Relaxed structures from a DFT study of the reaction Ga (adatom) + Si (top layer) → Ga (top layer) + Si (adatom) (incorporation of an adatom) on clean Si(001)-2×1

They can include metastable forms and reference structures, such as a clean host or a free molecule. Learned potentials proposed many of the starting structures, and made any amorphous part.

A slab (GaH32Si112, net moment 1 μB), relaxed in r2SCAN+rVV10 with the first 64 atoms held:
145
Lattice="15.3748 0 0 0 15.3748 0 0 0 25" pbc="T T F"
H 1.922 0.789 6
H 5.766 0.789 6
H 9.609 0.789 6
H 13.453 0.789 6
H 1.922 3.055 6
H 5.766 3.055 6
H 9.609 3.055 6
H 13.453 3.055 6
H 1.922 4.633 6
H 5.766 4.633 6
H 9.609 4.633 6
H 13.453 4.633 6
H 1.922 6.899 6
H 5.766 6.899 6
H 9.609 6.899 6
H 13.453 6.899 6
H 1.922 8.476 6
H 5.766 8.476 6
H 9.609 8.476 6
H 13.453 8.476 6
H 1.922 10.742 6
H 5.766 10.742 6
H 9.609 10.742 6
H 13.453 10.742 6
H 1.922 12.32 6
H 5.766 12.32 6
H 9.609 12.32 6
H 13.453 12.32 6
H 1.922 14.586 6
H 5.766 14.586 6
H 9.609 14.586 6
H 13.453 14.586 6
Si 1.922 1.922 6.968
Si 5.766 1.922 6.968
Si 9.609 1.922 6.968
Si 13.453 1.922 6.968
Si 1.922 5.766 6.968
Si 5.766 5.766 6.968
Si 9.609 5.766 6.968
Si 13.453 5.766 6.968
Si 1.922 9.609 6.968
Si 5.766 9.609 6.968
Si 9.609 9.609 6.968
Si 13.453 9.609 6.968
Si 1.922 13.453 6.968
Si 5.766 13.453 6.968
Si 9.609 13.453 6.968
Si 13.453 13.453 6.968
Si 0 1.922 8.327
Si 3.844 1.922 8.327
Si 7.687 1.922 8.327
Si 11.531 1.922 8.327
Si 0 5.766 8.327
Si 3.844 5.766 8.327
Si 7.687 5.766 8.327
Si 11.531 5.766 8.327
Si 0 9.609 8.327
Si 3.844 9.609 8.327
Si 7.687 9.609 8.327
Si 11.531 9.609 8.327
Si 0 13.453 8.327
Si 3.844 13.453 8.327
Si 7.687 13.453 8.327
Si 11.531 13.453 8.327
Si 3.888 0.007 9.684
Si 7.65 0.002 9.689
Si 15.371 0.008 9.692
Si 3.859 3.842 9.679
Si 7.65 3.833 9.666
Si 11.543 3.839 9.682
Si 15.324 3.841 9.683
Si 3.89 7.684 9.683
Si 7.694 7.703 9.684
Si 11.574 7.695 9.688
Si 15.354 7.689 9.68
Si 3.857 11.53 9.685
Si 7.628 11.526 9.691
Si 11.55 11.53 9.687
Si 15.334 11.524 9.695
Si 11.586 15.371 9.674
Si 9.628 0.008 10.93
Si 1.955 0.029 10.983
Si 1.899 3.845 10.958
Si 9.586 3.854 10.954
Si 1.934 7.687 10.957
Si 9.639 7.693 10.994
Si 1.914 11.513 10.982
Si 9.586 11.511 10.956
Si 5.762 0.026 11.147
Si 5.764 3.812 11.086
Si 13.425 3.834 11.118
Si 5.803 7.702 11.094
Si 13.468 7.688 11.118
Si 5.727 11.525 11.14
Si 13.435 11.529 11.134
Si 13.477 15.372 11.118
Si 9.624 13.45 12.247
Si 9.604 1.918 12.268
Si 1.969 1.96 12.327
Si 1.846 5.767 12.274
Si 9.565 5.755 12.309
Si 1.921 9.579 12.323
Si 1.929 13.458 12.277
Si 5.85 5.748 12.41
Si 9.599 9.637 12.351
Si 13.421 1.911 12.522
Si 13.381 5.756 12.499
Si 5.734 9.596 12.542
Si 13.465 9.605 12.53
Si 5.716 13.465 12.525
Si 13.474 13.461 12.53
Si 5.739 1.943 12.577
Si 3.817 5.748 13.543
Si 0.005 5.769 13.746
Si 7.752 13.476 13.735
Si 11.413 1.817 13.8
Si 0.067 1.951 13.767
Si 7.778 2.045 13.802
Si 7.75 5.653 13.822
Si 11.413 5.878 13.815
Si 11.495 9.412 13.846
Si 7.719 9.617 13.815
Si 0.099 9.679 13.8
Si 0.114 13.357 13.801
Si 3.722 13.561 13.826
Si 11.448 13.57 13.766
Si 3.734 1.95 13.903
Si 3.749 9.47 13.873
Si 8.703 0.06 14.528
Si 10.512 3.851 14.52
Si 10.735 11.486 14.507
Si 2.832 11.517 14.561
Si 1.024 15.364 14.554
Ga 8.691 7.639 14.752
Si 8.441 11.557 14.848
Si 0.711 3.878 14.914
Si 0.646 7.686 14.889
Si 3.08 3.982 15.011
Si 3.008 7.501 15.022
Si 8.291 3.837 15.246
Si 0.612 11.522 15.214
Si 3.231 0.032 15.255
Si 10.925 15.366 15.261
Si 11.063 7.644 15.36
Si 4.353 5.773 15.901

A slab (GaH32Si112, net moment 1 μB), relaxed in r2SCAN+rVV10 with the first 64 atoms held:
145
Lattice="15.3748 0 0 0 15.3748 0 0 0 25" pbc="T T F"
H 1.922 0.789 6
H 5.766 0.789 6
H 9.609 0.789 6
H 13.453 0.789 6
H 1.922 3.055 6
H 5.766 3.055 6
H 9.609 3.055 6
H 13.453 3.055 6
H 1.922 4.633 6
H 5.766 4.633 6
H 9.609 4.633 6
H 13.453 4.633 6
H 1.922 6.899 6
H 5.766 6.899 6
H 9.609 6.899 6
H 13.453 6.899 6
H 1.922 8.476 6
H 5.766 8.476 6
H 9.609 8.476 6
H 13.453 8.476 6
H 1.922 10.742 6
H 5.766 10.742 6
H 9.609 10.742 6
H 13.453 10.742 6
H 1.922 12.32 6
H 5.766 12.32 6
H 9.609 12.32 6
H 13.453 12.32 6
H 1.922 14.586 6
H 5.766 14.586 6
H 9.609 14.586 6
H 13.453 14.586 6
Si 1.922 1.922 6.968
Si 5.766 1.922 6.968
Si 9.609 1.922 6.968
Si 13.453 1.922 6.968
Si 1.922 5.766 6.968
Si 5.766 5.766 6.968
Si 9.609 5.766 6.968
Si 13.453 5.766 6.968
Si 1.922 9.609 6.968
Si 5.766 9.609 6.968
Si 9.609 9.609 6.968
Si 13.453 9.609 6.968
Si 1.922 13.453 6.968
Si 5.766 13.453 6.968
Si 9.609 13.453 6.968
Si 13.453 13.453 6.968
Si 0 1.922 8.327
Si 3.844 1.922 8.327
Si 7.687 1.922 8.327
Si 11.531 1.922 8.327
Si 0 5.766 8.327
Si 3.844 5.766 8.327
Si 7.687 5.766 8.327
Si 11.531 5.766 8.327
Si 0 9.609 8.327
Si 3.844 9.609 8.327
Si 7.687 9.609 8.327
Si 11.531 9.609 8.327
Si 0 13.453 8.327
Si 3.844 13.453 8.327
Si 7.687 13.453 8.327
Si 11.531 13.453 8.327
Si 3.851 0.004 9.679
Si 7.62 -0.001 9.685
Si 15.325 0.011 9.66
Si 3.896 3.84 9.673
Si 7.689 3.841 9.705
Si 11.575 3.844 9.702
Si 15.342 3.837 9.693
Si 3.867 7.687 9.682
Si 7.656 7.695 9.703
Si 11.554 7.691 9.693
Si 15.313 7.688 9.681
Si 0.002 11.523 9.659
Si 3.895 11.536 9.666
Si 7.67 11.528 9.684
Si 11.577 11.53 9.683
Si 11.533 15.369 9.691
Si 1.886 0.004 10.939
Si 1.945 3.838 10.935
Si 1.897 7.684 10.935
Si 1.951 11.534 10.936
Si 9.562 0 10.968
Si 9.643 3.833 11.019
Si 9.612 7.697 10.999
Si 9.625 11.527 10.969
Si 5.721 0.018 11.128
Si 13.447 0.032 11.093
Si 5.779 3.833 11.118
Si 5.748 7.686 11.133
Si 13.433 7.682 11.147
Si 13.504 11.505 11.078
Si 5.772 11.552 11.107
Si 13.463 3.817 11.162
Si 1.914 1.922 12.272
Si 9.634 1.889 12.34
Si 1.92 5.761 12.258
Si 9.637 5.782 12.348
Si 1.927 9.609 12.255
Si 9.668 9.63 12.341
Si 9.535 13.439 12.303
Si 1.902 13.455 12.261
Si 13.535 13.451 12.394
Si 5.758 1.932 12.547
Si 5.737 5.748 12.517
Si 13.462 5.75 12.546
Si 5.718 9.637 12.498
Si 13.486 9.628 12.534
Si 5.711 13.468 12.516
Si 13.42 1.889 12.591
Si 11.523 13.463 13.558
Si 0.095 1.803 13.806
Si 7.773 1.797 13.812
Si 3.732 2.035 13.804
Si 3.73 5.653 13.792
Si 7.72 5.749 13.811
Si 11.475 5.706 13.844
Si 0.112 5.863 13.791
Si 0.122 9.499 13.789
Si 3.727 9.734 13.798
Si 7.717 9.685 13.754
Si 3.709 13.359 13.79
Si 0.08 13.559 13.792
Si 7.677 13.685 13.824
Si 11.403 1.844 13.906
Si 11.514 9.688 13.861
Si 2.831 0.012 14.533
Si 0.985 3.831 14.536
Si 8.706 3.785 14.522
Si 2.861 7.691 14.521
Si 0.979 11.537 14.522
Si 8.568 11.691 14.46
Ga 8.672 7.724 14.729
Si 11.049 7.699 15.031
Si 10.86 11.685 15.031
Si 10.605 15.225 15.005
Si 10.913 3.806 15.176
Si 0.638 7.682 15.246
Si 8.223 0.031 15.319
Si 3.21 3.846 15.262
Si 3.203 11.549 15.259
Si 0.604 15.363 15.261
Si 12.028 13.574 15.899

A slab (GaH32Si112, net moment 1 μB), relaxed in r2SCAN+rVV10 with the first 64 atoms held:
145
Lattice="15.3748 0 0 0 15.3748 0 0 0 25" pbc="T T F"
H 1.922 0.789 6
H 5.766 0.789 6
H 9.609 0.789 6
H 13.453 0.789 6
H 1.922 3.055 6
H 5.766 3.055 6
H 9.609 3.055 6
H 13.453 3.055 6
H 1.922 4.633 6
H 5.766 4.633 6
H 9.609 4.633 6
H 13.453 4.633 6
H 1.922 6.899 6
H 5.766 6.899 6
H 9.609 6.899 6
H 13.453 6.899 6
H 1.922 8.476 6
H 5.766 8.476 6
H 9.609 8.476 6
H 13.453 8.476 6
H 1.922 10.742 6
H 5.766 10.742 6
H 9.609 10.742 6
H 13.453 10.742 6
H 1.922 12.32 6
H 5.766 12.32 6
H 9.609 12.32 6
H 13.453 12.32 6
H 1.922 14.586 6
H 5.766 14.586 6
H 9.609 14.586 6
H 13.453 14.586 6
Si 1.922 1.922 6.968
Si 5.766 1.922 6.968
Si 9.609 1.922 6.968
Si 13.453 1.922 6.968
Si 1.922 5.766 6.968
Si 5.766 5.766 6.968
Si 9.609 5.766 6.968
Si 13.453 5.766 6.968
Si 1.922 9.609 6.968
Si 5.766 9.609 6.968
Si 9.609 9.609 6.968
Si 13.453 9.609 6.968
Si 1.922 13.453 6.968
Si 5.766 13.453 6.968
Si 9.609 13.453 6.968
Si 13.453 13.453 6.968
Si 0 1.922 8.327
Si 3.844 1.922 8.327
Si 7.687 1.922 8.327
Si 11.531 1.922 8.327
Si 0 5.766 8.327
Si 3.844 5.766 8.327
Si 7.687 5.766 8.327
Si 11.531 5.766 8.327
Si 0 9.609 8.327
Si 3.844 9.609 8.327
Si 7.687 9.609 8.327
Si 11.531 9.609 8.327
Si 0 13.453 8.327
Si 3.844 13.453 8.327
Si 7.687 13.453 8.327
Si 11.531 13.453 8.327
Si 3.889 -0.001 9.682
Si 7.655 0.002 9.685
Si 15.362 0 9.686
Si 3.855 3.841 9.68
Si 7.644 3.841 9.675
Si 11.545 3.843 9.68
Si 15.323 3.846 9.683
Si 3.903 7.69 9.683
Si 7.687 7.686 9.699
Si 11.586 7.685 9.696
Si 15.356 7.688 9.68
Si 3.863 11.534 9.681
Si 7.635 11.531 9.685
Si 11.551 11.53 9.691
Si 15.314 11.532 9.679
Si 11.586 15.373 9.674
Si 1.946 7.691 10.94
Si 1.896 11.535 10.934
Si 9.628 15.365 10.931
Si 1.948 0.015 10.964
Si 1.9 3.862 10.96
Si 9.589 3.862 10.957
Si 9.646 7.684 10.995
Si 9.586 11.515 10.956
Si 5.749 3.823 11.099
Si 13.425 3.833 11.118
Si 5.794 7.704 11.131
Si 13.485 7.692 11.138
Si 5.739 11.536 11.132
Si 13.435 11.522 11.143
Si 5.768 15.367 11.137
Si 13.474 15.355 11.121
Si 9.614 1.924 12.248
Si 1.902 1.945 12.297
Si 9.611 5.739 12.348
Si 1.897 5.788 12.284
Si 1.892 9.611 12.255
Si 9.595 9.619 12.32
Si 1.906 13.453 12.276
Si 9.605 13.454 12.266
Si 5.707 1.921 12.53
Si 13.453 1.898 12.504
Si 5.787 5.742 12.47
Si 13.467 5.75 12.513
Si 5.797 9.628 12.548
Si 13.447 13.446 12.544
Si 13.469 9.61 12.564
Si 5.752 13.453 12.552
Si 7.745 1.907 13.74
Si 3.798 5.823 13.729
Si 3.735 9.624 13.747
Si 11.441 1.795 13.76
Si 3.707 1.882 13.846
Si 0.059 2.029 13.796
Si 0.092 5.682 13.785
Si 7.729 5.754 13.808
Si 11.508 5.948 13.839
Si 11.455 9.491 13.834
Si 0.144 9.693 13.814
Si 7.787 9.728 13.843
Si 0.089 13.342 13.81
Si 7.781 13.334 13.804
Si 11.419 13.546 13.793
Si 3.725 13.583 13.812
Si 0.949 0.011 14.523
Si 10.738 3.879 14.506
Si 10.534 11.512 14.532
Si 8.702 15.322 14.524
Si 2.786 3.909 14.605
Si 2.789 11.587 14.562
Ga 8.714 7.726 14.752
Si 8.446 3.819 14.855
Si 0.602 7.663 14.957
Si 3.241 7.693 15
Si 3.172 0.028 15.245
Si 10.923 -0.001 15.253
Si 0.532 3.862 15.286
Si 0.575 11.526 15.285
Si 8.313 11.55 15.262
Si 11.083 7.711 15.359
Si 1.902 6.575 16.494

A slab (GaH32Si112, net moment 1 μB), relaxed in r2SCAN+rVV10 with the first 64 atoms held:
145
Lattice="15.3748 0 0 0 15.3748 0 0 0 25" pbc="T T F"
H 1.922 0.789 6
H 5.766 0.789 6
H 9.609 0.789 6
H 13.453 0.789 6
H 1.922 3.055 6
H 5.766 3.055 6
H 9.609 3.055 6
H 13.453 3.055 6
H 1.922 4.633 6
H 5.766 4.633 6
H 9.609 4.633 6
H 13.453 4.633 6
H 1.922 6.899 6
H 5.766 6.899 6
H 9.609 6.899 6
H 13.453 6.899 6
H 1.922 8.476 6
H 5.766 8.476 6
H 9.609 8.476 6
H 13.453 8.476 6
H 1.922 10.742 6
H 5.766 10.742 6
H 9.609 10.742 6
H 13.453 10.742 6
H 1.922 12.32 6
H 5.766 12.32 6
H 9.609 12.32 6
H 13.453 12.32 6
H 1.922 14.586 6
H 5.766 14.586 6
H 9.609 14.586 6
H 13.453 14.586 6
Si 1.922 1.922 6.968
Si 5.766 1.922 6.968
Si 9.609 1.922 6.968
Si 13.453 1.922 6.968
Si 1.922 5.766 6.968
Si 5.766 5.766 6.968
Si 9.609 5.766 6.968
Si 13.453 5.766 6.968
Si 1.922 9.609 6.968
Si 5.766 9.609 6.968
Si 9.609 9.609 6.968
Si 13.453 9.609 6.968
Si 1.922 13.453 6.968
Si 5.766 13.453 6.968
Si 9.609 13.453 6.968
Si 13.453 13.453 6.968
Si 0 1.922 8.327
Si 3.844 1.922 8.327
Si 7.687 1.922 8.327
Si 11.531 1.922 8.327
Si 0 5.766 8.327
Si 3.844 5.766 8.327
Si 7.687 5.766 8.327
Si 11.531 5.766 8.327
Si 0 9.609 8.327
Si 3.844 9.609 8.327
Si 7.687 9.609 8.327
Si 11.531 9.609 8.327
Si 0 13.453 8.327
Si 3.844 13.453 8.327
Si 7.687 13.453 8.327
Si 11.531 13.453 8.327
Si 7.63 -0.001 9.682
Si 3.895 3.845 9.668
Si 11.569 3.848 9.691
Si 15.362 3.847 9.673
Si 7.658 3.852 9.677
Si 3.886 7.678 9.7
Si 7.647 7.683 9.7
Si 11.545 7.684 9.697
Si 15.326 7.691 9.674
Si 3.889 11.531 9.666
Si 7.69 11.535 9.705
Si 11.574 11.533 9.705
Si 15.337 11.541 9.697
Si 3.854 15.369 9.673
Si 11.554 15.37 9.676
Si 15.329 15.364 9.661
Si 9.594 0.002 10.936
Si 1.95 3.843 10.936
Si 1.905 7.686 10.937
Si 1.942 11.533 10.936
Si 1.892 15.368 10.936
Si 9.605 3.877 10.959
Si 9.591 7.688 10.996
Si 9.645 11.555 11.025
Si 5.771 3.83 11.113
Si 13.483 3.853 11.11
Si 13.444 7.714 11.125
Si 5.77 11.52 11.101
Si 13.453 15.336 11.095
Si 5.724 15.35 11.114
Si 5.773 7.651 11.177
Si 13.457 11.567 11.172
Si 9.544 1.934 12.222
Si 1.924 1.918 12.256
Si 1.941 5.764 12.264
Si 9.606 5.762 12.35
Si 1.922 9.61 12.258
Si 9.635 9.605 12.347
Si 1.904 13.45 12.271
Si 9.609 13.514 12.343
Si 13.533 1.887 12.435
Si 5.73 1.903 12.49
Si 13.508 5.78 12.505
Si 5.741 9.617 12.518
Si 13.463 9.635 12.549
Si 5.732 13.422 12.511
Si 5.794 5.693 12.589
Si 13.404 13.498 12.613
Si 11.484 1.955 13.559
Si 7.73 1.717 13.709
Si 0.113 1.805 13.787
Si 3.735 2.012 13.783
Si 3.747 5.631 13.811
Si 0.127 5.883 13.795
Si 11.509 5.878 13.765
Si 0.114 9.51 13.791
Si 7.722 9.608 13.811
Si 3.732 9.713 13.79
Si 11.473 9.725 13.843
Si 3.728 13.329 13.794
Si 0.091 13.571 13.813
Si 7.722 13.559 13.781
Si 7.807 5.575 13.921
Si 11.367 13.576 13.943
Si 0.984 3.84 14.519
Si 2.87 7.674 14.527
Si 0.987 11.541 14.535
Si 8.677 11.589 14.511
Si 2.854 15.36 14.526
Si 11.032 3.836 14.79
Ga 8.633 7.631 14.776
Si 10.42 0.277 14.86
Si 8.496 3.536 14.949
Si 11.019 7.765 15.059
Si 10.883 11.607 15.19
Si 0.633 0.005 15.266
Si 3.204 3.816 15.256
Si 0.645 7.696 15.252
Si 3.212 11.522 15.259
Si 8.073 15.364 15.262
Si 10.058 2.427 16.343
